Relaxed surfaces of BaSnO3 (Pm-3m)

Miller indices refer to the conventional cell with roughly a = 4.1 Å. A slab's termination, or an adsorbate's site, needn't be the most stable one. Unless it was free, the lattice is the bulk crystal's, which may come from another functional.

A (100) slab (4 Ba, 12 O and 4 Sn atoms), relaxed in r2SCAN+rVV10 with the first 10 atoms held:
20
Lattice="4.1181 0 0 0 4.1181 0 0 0 30.2133" pbc="T T F"
O 0 0 12.018
Ba 2.059 2.059 12.018
Sn 0 0 14.077
O 2.059 0 14.077
O 0 2.059 14.077
O 0 0 16.136
Ba 2.059 2.059 16.136
Sn 0 0 18.195
O 2.059 0 18.195
O 0 2.059 18.195
O 0 0 7.899
Ba 2.059 2.059 8.025
Sn 0 0 9.937
O 2.059 0 9.961
O 0 2.059 9.961
O 0 0 20.257
Ba 2.059 2.059 20.299
Sn 0 0 22.276
O 2.059 0 22.292
O 0 2.059 22.292

A (210) slab (12 Ba, 36 O and 12 Sn atoms), relaxed in r2SCAN+rVV10:
60
Lattice="8.2362 0 0 0 9.2083 0 0 0 26.85" pbc="T T F"
O 0.089 7.304 8.008
Ba 2.084 2.548 8.074
O 2.347 5.423 8.314
O 6.04 5.743 8.561
O 3.921 0.811 8.909
O 0.182 0.993 8.854
Sn 8.127 5.624 8.864
Sn 4.17 5.4 8.991
Ba 6.303 8.625 9.272
O 0.133 3.788 9.484
Ba 1.962 8.33 9.678
O 4.066 3.648 9.825
Sn 8.209 1.867 10.621
O 4.062 6.604 10.551
Sn 4.134 1.77 10.664
O 6.181 1.829 10.73
O 2.041 1.948 10.744
O 8.23 6.322 10.752
O 8.227 9.19 11.547
O 4.086 0.029 11.736
Ba 2.031 4.574 11.654
Ba 6.169 4.555 11.672
O 8.193 2.882 12.415
O 4.138 2.753 12.511
O 2.046 7.339 12.492
O 6.154 7.324 12.545
Sn 4.111 7.378 12.483
Sn 8.207 7.389 12.504
O 4.104 5.494 13.318
Ba 2.047 0.933 13.426
Ba 6.165 0.909 13.424
O 8.222 5.556 13.532
O 2.036 3.726 14.305
Sn 4.088 3.661 14.346
O 0.02 8.297 14.339
O 6.164 3.711 14.358
Sn 8.229 3.672 14.367
O 4.075 8.168 14.435
O 8.204 1.812 15.114
Ba 2.051 6.495 15.178
Ba 6.149 6.476 15.196
O 4.109 1.86 15.303
O 2.063 0.013 16.12
O 4.112 4.728 16.098
O 6.159 9.102 16.106
Sn 0.016 0.072 16.186
Sn 4.091 9.183 16.229
O 8.18 4.446 16.299
O 8.184 7.402 17.025
Ba 6.08 2.72 17.172
O 4.251 7.262 17.366
Ba 2.185 2.425 17.578
O 8.039 1.031 17.941
Sn 0.051 5.65 17.859
O 4.3 0.849 17.996
Sn 4.009 5.426 17.986
O 1.922 5.306 18.289
O 6.465 5.627 18.536
O 4.207 3.746 18.842
Ba 6.202 8.502 18.776

A (100) slab (6 Ba, 18 O and 6 Sn atoms), relaxed in r2SCAN+rVV10 with the first 10 atoms held:
30
Lattice="4.1181 0 0 0 4.1181 0 0 0 38.4495" pbc="T T F"
O 0 0 16.136
Ba 2.059 2.059 16.136
Sn 0 0 18.195
O 2.059 0 18.195
O 0 2.059 18.195
O 0 0 20.254
Ba 2.059 2.059 20.254
Sn 0 0 22.313
O 2.059 0 22.313
O 0 2.059 22.313
O 0 0 7.9
Ba 2.059 2.059 8.03
Sn 0 0 9.937
O 2.059 0 9.966
O 0 2.059 9.966
O 0 0 12.014
Ba 2.059 2.059 12.036
Sn 0 0 14.074
O 2.059 0 14.079
O 0 2.059 14.079
O 0 0 24.372
Ba 2.059 2.059 24.376
Sn 0 0 26.427
O 2.059 0 26.434
O 0 2.059 26.434
O 0 0 28.49
Ba 2.059 2.059 28.534
Sn 0 0 30.51
O 2.059 0 30.526
O 0 2.059 30.526
